Relaxed structures from a DFT study of Ge on As's site in In3AlAs4 (P-43m)

They can include metastable forms and reference structures, such as a clean host or a free molecule. Learned potentials proposed many of the starting structures, and made any amorphous part.

A periodic cell (Al6As23GeIn18, charge -1), relaxed in r2SCAN+rVV10:
48
Lattice="-5.9727 -5.9727 5.9727 -5.9727 5.9727 5.9727 -5.9727 0 -11.9455" pbc="T T T"
In -8.937 0.016 -8.96
As -10.489 -1.407 -7.405
As -7.385 1.459 -7.413
Al -5.977 -0.001 -5.991
In -8.947 2.986 -5.97
In -9.002 -3.024 -5.927
Ge -10.538 -4.568 -4.569
As -7.404 -1.423 -4.562
As -4.542 1.43 -4.561
As -13.37 -1.413 -4.525
As -10.515 1.433 -4.547
In -11.876 -3.007 -3.034
In -5.995 -2.979 -2.988
In -14.919 0.017 -2.971
In -8.963 -0.008 -2.992
In -2.992 0.007 -3.003
In -11.934 2.992 -2.982
In -5.968 2.98 -2.992
As -10.527 -1.415 -1.422
As -4.541 -1.433 -1.438
As -7.402 1.425 -1.434
As -13.366 1.454 -1.423
As -10.493 4.544 -1.427
In -8.956 -2.981 -0.017
Al -11.957 0 0.007
Al -5.968 -0.002 -0.006
In -8.968 2.972 0.001
As -7.398 -1.43 1.428
As -10.526 1.428 1.442
As -4.526 1.425 1.409
As -7.404 4.53 1.427
As -13.374 -1.43 1.452
In -14.972 0.054 2.947
In -5.962 -2.966 3.007
In -8.959 0 2.983
In -5.956 2.973 2.97
As -7.408 -4.551 4.526
As -10.512 -1.432 4.545
As -13.372 1.414 4.546
As -7.402 1.433 4.532
As -4.54 4.526 4.525
In -8.932 -2.975 5.974
Al -11.945 0 5.98
Al -5.973 -0.002 5.967
In -8.972 2.97 5.975
Al -5.975 5.957 5.966
As -10.526 1.427 7.419
As -7.413 4.524 7.393

A periodic cell (Al6As23GeIn18, charge +1), relaxed in r2SCAN+rVV10:
48
Lattice="-5.9727 -5.9727 5.9727 -5.9727 5.9727 5.9727 -5.9727 0 -11.9455" pbc="T T T"
In -8.963 -0.023 -8.904
As -10.48 -1.5 -7.286
As -7.457 1.457 -7.344
Al -5.994 0.057 -5.96
In -9.036 3.009 -5.958
In -8.845 -3.112 -5.866
Al -11.941 -0.025 -5.922
Ge -10.664 -4.559 -4.608
As -13.35 -1.464 -4.49
As -7.372 -1.415 -4.536
As -10.518 1.426 -4.513
As -4.551 1.474 -4.539
In -5.919 -2.938 -2.979
In -14.919 0.002 -2.974
In -8.942 0.005 -2.978
In -3.004 0.022 -3.005
In -11.943 3.023 -3.024
In -11.915 -3.041 -2.91
As -13.313 1.432 -1.458
As -10.543 4.66 -1.497
As -10.482 -1.429 -1.419
As -4.512 -1.402 -1.413
As -7.392 1.452 -1.435
In -8.938 -2.946 0.044
Al -11.896 0.02 -0.027
Al -5.959 0.017 0.007
In -8.949 3.044 -0.049
As -13.378 -1.39 1.377
As -1.483 -1.44 1.433
As -4.514 1.406 1.45
As -10.503 1.477 1.409
As -7.402 4.563 1.423
As -7.371 -1.404 1.463
In -5.96 -2.967 3.028
In -11.951 -2.935 3.006
In -8.951 0.042 2.972
In -14.775 0.082 3.033
In -5.986 2.954 2.951
As -7.422 -4.532 4.529
As -4.567 4.527 4.492
As -10.489 -1.403 4.553
As -7.379 1.412 4.562
As -13.303 1.51 4.601
Al -6.043 5.89 5.904
In -8.949 -2.977 5.991
Al -11.909 0.008 6.003
In -8.971 2.95 5.973
As -10.508 1.443 7.444

A periodic cell (Al6As23GeIn18, atomic moments summing to 0.6 μB), relaxed in r2SCAN+rVV10:
48
Lattice="-5.9727 -5.9727 5.9727 -5.9727 5.9727 5.9727 -5.9727 0 -11.9455" pbc="T T T"
In -8.954 -0.017 -8.949
As -10.489 -1.469 -7.363
As -7.432 1.445 -7.392
Al -11.947 -0.023 -5.967
Al -5.99 0.022 -5.99
In -8.995 2.991 -5.978
In -8.915 -3.068 -5.911
Ge -10.595 -4.576 -4.6
As -7.393 -1.419 -4.558
As -4.553 1.442 -4.564
As -13.362 -1.448 -4.52
As -10.523 1.423 -4.545
In -11.905 -3.042 -2.983
In -5.968 -2.969 -3
In -14.926 -0.004 -2.986
In -8.965 -0.008 -2.994
In -3.005 0.004 -3.015
In -11.946 3 -3.016
As -13.346 1.433 -1.456
As -10.528 4.592 -1.474
As -10.515 -1.434 -1.434
As -4.538 -1.429 -1.44
As -7.407 1.434 -1.448
In -8.954 -2.971 0.001
Al -11.931 0.006 -0.025
Al -5.974 -0.002 -0.016
In -8.965 3.009 -0.037
As -13.379 -1.415 1.398
As -7.393 -1.424 1.434
As -10.518 1.446 1.411
As -4.526 1.402 1.413
As -7.407 4.54 1.414
In -5.974 2.951 2.943
In -11.954 -2.973 2.975
In -5.965 -2.983 2.996
In -8.964 0.013 2.971
In -14.883 0.059 2.97
As -7.421 -4.551 4.512
As -10.508 -1.432 4.537
As -7.394 1.415 4.534
As -4.562 4.516 4.497
As -13.349 1.452 4.556
Al -6.011 5.92 5.921
In -8.944 -2.987 5.973
Al -11.934 -0.006 5.973
In -8.978 2.954 5.958
As -10.52 1.422 7.412
As -7.436 4.52 7.38

A periodic cell (Al12As47GeIn36, charge -1), relaxed in r2SCAN+rVV10:
96
Lattice="5.9727 11.9455 5.9727 5.9727 5.9727 -11.9455 -5.9727 11.9455 -5.9727" pbc="T T T"
In 0.002 14.946 -14.93
As 1.444 16.496 -13.379
In 2.98 14.928 -11.959
Al -0.006 17.905 -11.958
In 2.986 20.905 -11.972
In 3.007 8.961 -11.946
As 4.542 10.525 -10.503
As 1.424 13.376 -10.532
As -1.434 16.491 -10.518
As 4.539 16.485 -10.523
As 1.422 19.351 -10.535
As 4.537 22.463 -10.523
In 3.004 5.985 -8.957
In 6.021 8.916 -9.001
In 2.98 11.949 -8.971
In -0.005 14.922 -8.971
In 5.968 14.923 -8.963
In 2.986 17.928 -8.972
In 5.974 20.905 -8.965
In 2.987 23.899 -8.964
In -2.981 11.956 -8.946
As 4.55 7.416 -7.393
As 1.43 10.518 -7.411
As 7.382 10.524 -7.406
As -1.415 13.387 -7.402
As 4.541 13.369 -7.398
As 1.432 16.491 -7.423
As 7.402 16.486 -7.414
As 4.552 19.344 -7.403
As 1.43 22.465 -7.411
As 7.406 22.461 -7.409
As 4.551 25.317 -7.403
In 2.98 8.95 -5.982
In -2.98 8.974 -5.975
Al -0.009 11.932 -5.981
Al 5.967 11.934 -5.97
In 2.981 14.93 -5.979
In 8.949 14.914 -5.976
Al 0.005 17.906 -5.981
Al 5.979 17.909 -5.975
In 2.993 20.907 -5.978
Al 5.976 23.882 -5.976
In 2.986 26.872 -5.975
In -3.026 14.886 -5.932
As 1.418 7.404 -4.554
Ge -4.575 13.358 -4.579
As 1.415 13.377 -4.555
As -1.432 16.495 -4.569
As 10.494 16.473 -4.555
As 1.43 19.344 -4.568
As 7.404 19.348 -4.555
As -1.431 10.525 -4.533
As 4.526 10.518 -4.544
As 7.382 13.371 -4.547
As 4.538 16.492 -4.546
As 4.541 22.467 -4.544
In 0.004 2.989 -2.971
In -2.988 5.983 -2.992
In 2.977 5.977 -2.997
In -0.009 8.956 -2.998
In 5.97 8.957 -2.995
In -3.032 12.005 -3.034
In 2.977 11.956 -2.989
In -0.024 14.931 -2.992
In 5.972 14.936 -2.983
In -2.989 17.903 -2.993
In 2.983 17.927 -2.989
In 0.001 20.887 -3
In 5.975 20.899 -2.991
As 1.421 22.446 -1.456
As 1.446 4.553 -1.435
As -1.422 7.399 -1.428
As 4.551 7.396 -1.437
As 1.426 10.514 -1.437
As -1.426 13.356 -1.43
As 4.547 13.373 -1.425
As 1.425 16.49 -1.441
As 7.406 16.496 -1.436
As -1.43 19.337 -1.435
As 4.547 19.344 -1.427
Al -0.004 5.954 -0.007
In 2.986 8.95 -0.009
Al -0.004 11.939 -0.006
Al 5.973 11.936 0.003
In 2.983 14.932 -0.004
Al 0.002 17.915 -0.001
Al 5.973 17.91 0
Al 0.001 23.873 -0.002
As 1.422 7.398 1.417
As 4.535 10.513 1.425
As 1.418 13.373 1.413
As 7.396 13.375 1.425
As 4.54 16.488 1.429
As 1.424 19.357 1.419
In 2.98 11.959 2.977
As 4.54 13.362 4.535

A periodic cell (Al12As47GeIn36, charge +1), relaxed in r2SCAN+rVV10:
96
Lattice="5.9727 11.9455 5.9727 5.9727 5.9727 -11.9455 -5.9727 11.9455 -5.9727" pbc="T T T"
Ge 1.399 19.272 -16.496
In 2.978 11.946 -14.924
In -0.004 14.935 -14.923
In 2.988 23.886 -14.913
As 4.543 13.358 -13.366
As 1.443 16.459 -13.36
As 4.553 19.306 -13.354
As 4.545 25.3 -13.36
Al 0.015 17.909 -11.951
In 2.997 20.893 -11.952
In 2.993 8.952 -11.944
Al 5.974 11.941 -11.937
In 2.984 14.92 -11.93
Al 5.979 17.898 -11.929
Al 5.975 23.878 -11.932
As 4.534 10.521 -10.514
As 1.412 13.355 -10.493
As 7.405 13.359 -10.508
As -1.433 16.476 -10.512
As 4.543 16.469 -10.505
As 1.43 19.334 -10.513
As 7.392 19.341 -10.518
As 4.537 22.45 -10.51
As 7.396 25.315 -10.51
In 2.992 5.973 -8.963
In 6.036 8.99 -9.012
In 2.987 17.909 -8.957
In 8.943 17.916 -8.965
In 0.008 20.893 -8.951
In 2.985 23.887 -8.958
In 2.983 11.948 -8.941
In -0.019 14.928 -8.936
In 5.974 14.917 -8.949
In 5.966 20.896 -8.95
As 4.578 7.394 -7.43
As 1.431 10.502 -7.395
As 7.396 10.517 -7.38
As -1.463 13.351 -7.357
As 4.547 13.36 -7.388
As 1.43 16.468 -7.394
As 7.399 16.477 -7.401
As 4.544 19.326 -7.392
As 10.498 19.325 -7.412
As 1.432 22.45 -7.395
As 7.398 22.452 -7.398
As 4.539 25.303 -7.395
Al 0.005 5.956 -5.956
In -2.982 8.957 -5.961
In 3.006 8.952 -5.979
Al 5.967 11.937 -5.952
In 2.987 14.919 -5.954
In 8.944 14.909 -5.973
Al 0.019 17.907 -5.964
Al 5.975 17.9 -5.963
In 2.995 20.9 -5.969
Al 5.969 23.878 -5.965
In 2.984 26.868 -5.971
Al 0 11.919 -5.948
In -3.011 14.958 -5.909
As 1.451 7.378 -4.54
As -1.411 10.479 -4.517
As 4.54 10.501 -4.527
As 1.425 13.361 -4.529
As 7.387 13.363 -4.53
As -1.412 16.486 -4.521
As 4.543 16.479 -4.532
As 10.49 16.458 -4.545
As 1.441 19.332 -4.544
As 7.399 19.341 -4.543
As 4.539 22.455 -4.528
In 0 2.976 -2.963
In 3.007 5.971 -2.974
In 0.016 8.938 -2.971
In 2.985 11.943 -2.968
In -2.991 11.963 -3.007
In 0 14.919 -2.952
In 5.971 14.929 -2.97
In 2.991 17.916 -2.97
In -0.008 20.874 -2.992
In 5.969 20.893 -2.975
In 2.972 23.883 -2.976
As 1.435 4.536 -1.419
As 4.555 7.384 -1.409
As 1.437 10.498 -1.417
As 4.55 13.361 -1.415
As 1.437 16.481 -1.416
As 7.409 16.486 -1.426
As 4.552 19.33 -1.412
As 1.422 22.421 -1.446
In 2.994 8.95 0.015
Al 5.977 11.929 0.011
In 2.995 14.927 0.017
As 4.543 10.507 1.44
As 7.397 13.367 1.436
As 4.546 16.48 1.449
Al 5.955 11.913 5.952

A periodic cell (Al12As47GeIn36, atomic moments summing to 0.6 μB), relaxed in r2SCAN+rVV10:
96
Lattice="5.9727 11.9455 5.9727 5.9727 5.9727 -11.9455 -5.9727 11.9455 -5.9727" pbc="T T T"
Ge 1.409 19.279 -16.506
In 0.009 14.937 -14.925
As 1.459 16.475 -13.373
In 3.003 20.892 -11.953
In 3.007 8.948 -11.943
In 2.992 14.917 -11.94
Al 0.021 17.894 -11.95
As 4.55 10.512 -10.508
As 1.427 13.358 -10.506
As -1.423 16.476 -10.511
As 4.553 16.472 -10.512
As 1.437 19.335 -10.52
As 4.548 22.455 -10.513
In 3.002 5.971 -8.962
In 0.008 8.947 -8.954
In 6.041 8.952 -8.997
In 2.996 11.939 -8.954
In 5.982 14.912 -8.956
In 2.999 17.912 -8.961
In 0.014 20.89 -8.956
In 5.981 20.896 -8.955
In 2.996 23.891 -8.958
In -2.987 11.94 -8.948
In -0.003 14.918 -8.946
As 4.579 7.39 -7.413
As 1.444 10.503 -7.401
As 7.404 10.513 -7.388
As -1.433 13.356 -7.372
As 4.556 13.358 -7.391
As 1.443 16.473 -7.406
As 7.408 16.477 -7.407
As 4.558 19.332 -7.396
As 1.441 22.454 -7.401
As 7.412 22.453 -7.4
As 4.557 25.308 -7.396
Al 0.01 5.954 -5.964
In 3.007 8.942 -5.98
In -2.975 8.961 -5.968
Al 0.008 11.915 -5.959
Al 5.976 11.927 -5.959
In 2.996 14.917 -5.965
In 8.952 14.903 -5.975
Al 0.022 17.899 -5.972
Al 5.984 17.898 -5.968
In 3.002 20.898 -5.973
Al 5.981 23.874 -5.968
In 2.994 26.865 -5.972
In -3 14.919 -5.907
As 10.498 16.458 -4.55
As 1.443 19.334 -4.556
As 1.449 7.38 -4.546
As -1.412 10.494 -4.522
As 4.544 10.501 -4.533
As 1.433 13.362 -4.542
As 7.392 13.362 -4.537
As -1.408 16.486 -4.537
As 4.548 16.482 -4.537
As 7.407 19.34 -4.548
As 4.548 22.457 -4.534
In 0.009 2.973 -2.965
In -2.981 5.973 -2.983
In 3.002 5.962 -2.978
In 0.016 8.937 -2.984
In 2.991 11.94 -2.977
In -2.994 11.986 -3.019
In 0.007 14.919 -2.969
In 5.977 14.925 -2.975
In -2.977 17.903 -2.977
In 2.996 17.919 -2.978
In 0.001 20.873 -2.998
As 1.427 22.427 -1.452
As 1.449 4.53 -1.42
As -1.417 7.387 -1.421
As 4.563 7.383 -1.421
As 1.44 10.499 -1.425
As -1.41 13.345 -1.416
As 4.556 13.361 -1.418
As 1.443 16.484 -1.425
As 7.415 16.486 -1.43
As -1.418 19.327 -1.422
As 4.559 19.335 -1.418
Al 0.008 5.953 0.003
In 2.997 8.94 0.004
Al 0.012 11.926 0.006
Al 5.982 11.926 0.008
In 2.998 14.924 0.009
Al 0.014 17.906 0.01
Al -0.007 23.851 -0.015
As 1.437 7.383 1.429
As 4.544 10.505 1.432
As 1.426 13.368 1.421
As 7.404 13.367 1.43
As 4.553 16.479 1.442
As 1.434 19.348 1.431
In 2.981 11.945 2.978
As 4.539 13.35 4.535

A periodic cell (Al6As23GeIn18, charge +1), relaxed in HSE06:
48
Lattice="-5.9727 -5.9727 5.9727 -5.9727 5.9727 5.9727 -5.9727 0 -11.9455" pbc="T T T"
In -8.971 -0.04 -8.908
As -10.495 -1.524 -7.285
As -7.474 1.447 -7.346
Al -5.991 0.065 -5.964
In -9.035 3.008 -5.961
In -8.8 -3.082 -5.892
Al -11.945 -0.025 -5.923
Ge -10.694 -4.499 -4.629
As -13.364 -1.462 -4.493
As -7.355 -1.409 -4.524
As -10.512 1.422 -4.518
As -4.544 1.471 -4.541
In -5.908 -2.939 -2.979
In -14.928 -0.006 -2.969
In -8.946 -0.001 -2.98
In -3.01 0.01 -3.005
In -11.939 3.015 -3.034
In -11.952 -3.017 -2.882
As -13.307 1.428 -1.467
As -10.548 4.66 -1.511
As -10.486 -1.423 -1.412
As -4.516 -1.406 -1.408
As -7.398 1.455 -1.446
In -8.944 -2.948 0.04
Al -11.885 0.039 -0.017
Al -5.965 0.021 0.006
In -8.937 3.046 -0.045
As -13.367 -1.396 1.365
As -1.478 -1.441 1.434
As -10.483 1.484 1.419
As -7.401 4.563 1.428
As -7.375 -1.41 1.457
As -4.523 1.407 1.457
In -5.965 -2.982 3.013
In -11.943 -2.944 2.997
In -8.942 0.027 2.986
In -5.984 2.96 2.963
In -14.715 0.025 3.073
As -7.443 -4.525 4.514
As -4.574 4.533 4.507
As -10.497 -1.409 4.551
As -7.381 1.416 4.563
As -13.293 1.518 4.606
Al -6.064 5.915 5.898
In -8.96 -2.985 5.993
Al -11.906 0.006 6.008
In -8.967 2.958 5.972
As -10.498 1.443 7.44

A periodic cell (Al6As23GeIn18, net moment 1 μB), relaxed in HSE06:
48
Lattice="-5.9727 -5.9727 5.9727 -5.9727 5.9727 5.9727 -5.9727 0 -11.9455" pbc="T T T"
In -8.96 -0.026 -8.948
As -10.501 -1.475 -7.362
As -7.441 1.438 -7.39
Al -5.992 0.023 -5.986
In -8.995 2.992 -5.982
In -8.898 -3.059 -5.929
Ge -10.604 -4.562 -4.598
As -4.55 1.444 -4.559
As -13.368 -1.451 -4.526
As -7.387 -1.426 -4.549
As -10.518 1.425 -4.546
In -11.926 -3.033 -2.969
In -5.956 -2.969 -2.995
In -8.962 -0.01 -2.997
In -3.005 0 -3.015
In -11.948 2.998 -3.023
As -13.343 1.426 -1.463
As -7.406 1.435 -1.451
As -10.532 4.59 -1.479
As -10.509 -1.435 -1.434
As -4.533 -1.429 -1.438
In -8.953 -2.973 0.001
Al -11.925 0.006 -0.023
Al -5.971 0.001 -0.015
In -8.96 3.006 -0.039
As -13.376 -1.421 1.396
As -7.393 -1.426 1.43
As -10.511 1.449 1.412
As -4.529 1.407 1.421
As -7.411 4.537 1.415
In -5.978 2.956 2.95
In -11.949 -2.972 2.979
In -5.97 -2.985 2.992
In -8.961 0.005 2.969
In -14.863 0.051 2.982
As -7.429 -4.545 4.505
As -10.509 -1.429 4.536
As -7.4 1.416 4.531
As -4.564 4.519 4.498
As -13.343 1.459 4.558
Al -6.02 5.928 5.917
In -8.949 -2.989 5.969
Al -11.935 -0.006 5.977
Al -5.978 -0.019 5.98
In -8.975 2.956 5.959
As -10.515 1.425 7.412
As -7.438 4.52 7.383
In -8.955 -0.011 8.956

A periodic cell (Al6As23GeIn18, charge -1), relaxed in HSE06:
48
Lattice="-5.9727 -5.9727 5.9727 -5.9727 5.9727 5.9727 -5.9727 0 -11.9455" pbc="T T T"
In -8.937 0.016 -8.96
As -10.489 -1.407 -7.405
As -7.385 1.459 -7.413
Al -5.977 -0.001 -5.991
In -8.947 2.986 -5.97
In -9.002 -3.024 -5.927
Ge -10.538 -4.568 -4.569
As -7.404 -1.423 -4.562
As -4.542 1.43 -4.561
As -13.37 -1.413 -4.525
As -10.515 1.433 -4.547
In -11.876 -3.007 -3.034
In -5.995 -2.979 -2.988
In -14.919 0.017 -2.971
In -8.963 -0.008 -2.992
In -2.992 0.007 -3.003
In -11.934 2.992 -2.982
In -5.968 2.98 -2.992
As -10.527 -1.415 -1.422
As -4.541 -1.433 -1.438
As -7.402 1.425 -1.434
As -13.366 1.454 -1.423
As -10.493 4.544 -1.427
In -8.956 -2.981 -0.017
Al -11.957 0 0.007
Al -5.968 -0.002 -0.006
In -8.968 2.972 0.001
As -7.398 -1.43 1.428
As -10.526 1.428 1.442
As -4.526 1.425 1.409
As -7.404 4.53 1.427
As -13.374 -1.43 1.452
In -14.972 0.054 2.947
In -5.962 -2.966 3.007
In -8.959 0 2.983
In -5.956 2.973 2.97
As -7.408 -4.551 4.526
As -10.512 -1.432 4.545
As -13.372 1.414 4.546
As -7.402 1.433 4.532
As -4.54 4.526 4.525
In -8.932 -2.975 5.974
Al -11.945 0 5.98
Al -5.973 -0.002 5.967
In -8.972 2.97 5.975
Al -5.975 5.957 5.966
As -10.526 1.427 7.419
As -7.413 4.524 7.393

A periodic cell (Al6As23GeIn18, charge +1), relaxed in DD-RSH-CAM:
48
Lattice="-5.9727 -5.9727 5.9727 -5.9727 5.9727 5.9727 -5.9727 0 -11.9455" pbc="T T T"
In -8.963 -0.033 -8.906
As -10.493 -1.508 -7.285
As -7.463 1.446 -7.338
Al -5.993 0.059 -5.957
In -9.032 3.01 -5.96
In -8.819 -3.095 -5.885
Al -11.941 -0.02 -5.923
Ge -10.682 -4.539 -4.62
As -13.353 -1.46 -4.5
As -7.362 -1.411 -4.528
As -10.515 1.426 -4.517
As -4.55 1.472 -4.541
In -5.914 -2.938 -2.977
In -14.921 -0.008 -2.971
In -8.942 0.005 -2.977
In -3.006 0.016 -3.006
In -11.942 3.02 -3.026
In -11.941 -3.027 -2.89
As -13.307 1.423 -1.462
As -10.551 4.666 -1.501
As -10.482 -1.426 -1.412
As -4.516 -1.402 -1.41
As -7.391 1.454 -1.436
In -8.936 -2.948 0.045
Al -11.889 0.026 -0.024
Al -5.961 0.018 0.005
In -8.944 3.046 -0.049
As -13.369 -1.388 1.369
As -1.478 -1.443 1.431
As -10.497 1.479 1.411
As -7.401 4.565 1.422
As -7.369 -1.403 1.46
As -4.523 1.402 1.453
In -5.961 -2.976 3.019
In -11.947 -2.936 3.003
In -8.948 0.035 2.979
In -14.749 0.062 3.048
In -5.987 2.957 2.955
As -7.432 -4.528 4.522
As -4.574 4.53 4.502
As -10.496 -1.403 4.557
As -7.378 1.413 4.563
As -13.295 1.511 4.606
Al -6.059 5.898 5.897
In -8.956 -2.982 5.992
Al -11.908 0.007 6.007
In -8.969 2.954 5.969
As -10.5 1.439 7.438

A periodic cell (Al6As23GeIn18, net moment 1 μB), relaxed in DD-RSH-CAM:
48
Lattice="-5.9727 -5.9727 5.9727 -5.9727 5.9727 5.9727 -5.9727 0 -11.9455" pbc="T T T"
In -8.96 -0.026 -8.948
As -10.502 -1.472 -7.358
As -7.44 1.436 -7.386
Al -11.951 -0.019 -5.965
Al -5.991 0.023 -5.987
In -8.997 2.993 -5.981
In -8.896 -3.059 -5.929
Ge -10.607 -4.567 -4.602
As -7.383 -1.422 -4.553
As -4.553 1.442 -4.563
As -13.365 -1.448 -4.528
As -10.521 1.421 -4.548
In -11.926 -3.031 -2.966
In -5.957 -2.969 -2.995
In -14.927 -0.011 -2.988
In -8.961 -0.01 -2.997
In -3.006 0 -3.016
In -11.946 2.999 -3.024
As -13.338 1.424 -1.462
As -10.534 4.594 -1.476
As -10.511 -1.431 -1.43
As -4.536 -1.426 -1.435
As -7.404 1.432 -1.448
In -8.952 -2.973 0.001
Al -11.926 0.006 -0.023
Al -5.972 0.001 -0.015
In -8.961 3.006 -0.039
As -13.373 -1.418 1.393
As -7.389 -1.423 1.428
As -10.514 1.447 1.41
As -4.53 1.404 1.417
As -7.408 4.54 1.412
In -5.979 2.954 2.948
In -11.949 -2.973 2.979
In -5.969 -2.984 2.993
In -8.961 0.006 2.969
In -14.863 0.053 2.982
As -7.428 -4.548 4.507
As -10.511 -1.426 4.539
As -7.397 1.413 4.534
As -4.567 4.52 4.498
As -13.339 1.456 4.562
Al -6.022 5.925 5.913
In -8.949 -2.989 5.969
Al -11.935 -0.007 5.978
In -8.975 2.955 5.958
As -10.519 1.422 7.41
As -7.437 4.522 7.379

A periodic cell (Al6As23GeIn18, charge -1), relaxed in DD-RSH-CAM:
48
Lattice="-5.9727 -5.9727 5.9727 -5.9727 5.9727 5.9727 -5.9727 0 -11.9455" pbc="T T T"
In -8.937 0.016 -8.96
As -10.489 -1.407 -7.405
As -7.385 1.459 -7.413
Al -5.977 -0.001 -5.991
In -8.947 2.986 -5.97
In -9.002 -3.024 -5.927
Ge -10.538 -4.568 -4.569
As -7.404 -1.423 -4.562
As -4.542 1.43 -4.561
As -13.37 -1.413 -4.525
As -10.515 1.433 -4.547
In -11.876 -3.007 -3.034
In -5.995 -2.979 -2.988
In -14.919 0.017 -2.971
In -8.963 -0.008 -2.992
In -2.992 0.007 -3.003
In -11.934 2.992 -2.982
In -5.968 2.98 -2.992
As -10.527 -1.415 -1.422
As -4.541 -1.433 -1.438
As -7.402 1.425 -1.434
As -13.366 1.454 -1.423
As -10.493 4.544 -1.427
In -8.956 -2.981 -0.017
Al -11.957 0 0.007
Al -5.968 -0.002 -0.006
In -8.968 2.972 0.001
As -7.398 -1.43 1.428
As -10.526 1.428 1.442
As -4.526 1.425 1.409
As -7.404 4.53 1.427
As -13.374 -1.43 1.452
In -14.972 0.054 2.947
In -5.962 -2.966 3.007
In -8.959 0 2.983
In -5.956 2.973 2.97
As -7.408 -4.551 4.526
As -10.512 -1.432 4.545
As -13.372 1.414 4.546
As -7.402 1.433 4.532
As -4.54 4.526 4.525
In -8.932 -2.975 5.974
Al -11.945 0 5.98
Al -5.973 -0.002 5.967
In -8.972 2.97 5.975
Al -5.975 5.957 5.966
As -10.526 1.427 7.419
As -7.413 4.524 7.393

A periodic cell (Al6As23GeIn18, atomic moments summing to 0.6 μB), relaxed in r2SCAN+rVV10:
48
Lattice="-5.9727 -5.9727 5.9727 -5.9727 5.9727 5.9727 -5.9727 0 -11.9455" pbc="T T T"
As -7.374 1.436 -7.44
Al -5.964 0.002 -5.994
In -8.952 2.988 -5.979
In -9.027 -2.946 -5.929
Ge -10.534 -4.618 -4.601
As -7.4 -1.404 -4.559
As -4.557 1.452 -4.567
As -10.509 1.425 -4.547
In -5.996 -2.991 -2.998
In -11.893 -2.936 -2.989
In -14.922 0.002 -2.975
In -8.946 0.013 -2.989
In -3.015 0.001 -3.024
In -11.955 2.979 -2.988
As -10.51 -1.39 -1.407
As -4.549 -1.436 -1.449
As -7.392 1.433 -1.431
As -13.405 1.451 -1.407
As -10.515 4.513 -1.415
In -8.946 -2.985 -0.014
Al -11.97 0.022 0.017
Al -5.971 -0.012 -0.015
In -8.96 2.965 0.003
As -13.385 -1.423 1.445
As -7.396 -1.433 1.426
As -10.515 1.428 1.448
As -4.54 1.424 1.404
As -7.413 4.529 1.427
In -11.946 -2.98 2.989
In -5.968 -2.986 2.99
In -14.988 0.025 2.998
In -8.961 -0.013 2.983
In -2.971 0.005 2.961
In -5.976 2.966 2.962
As -7.427 -4.558 4.503
As -10.512 -1.43 4.545
As -4.546 -1.391 4.521
As -13.37 1.415 4.542
As -7.423 1.437 4.525
As -4.544 4.519 4.513
Al -5.973 0.031 5.948
Al -6.017 5.935 5.927
In -8.949 -2.999 5.955
Al -11.954 -0.019 5.977
In -8.989 2.966 5.961
As -7.388 -1.422 7.377
As -10.524 1.41 7.402
As -7.428 4.513 7.382
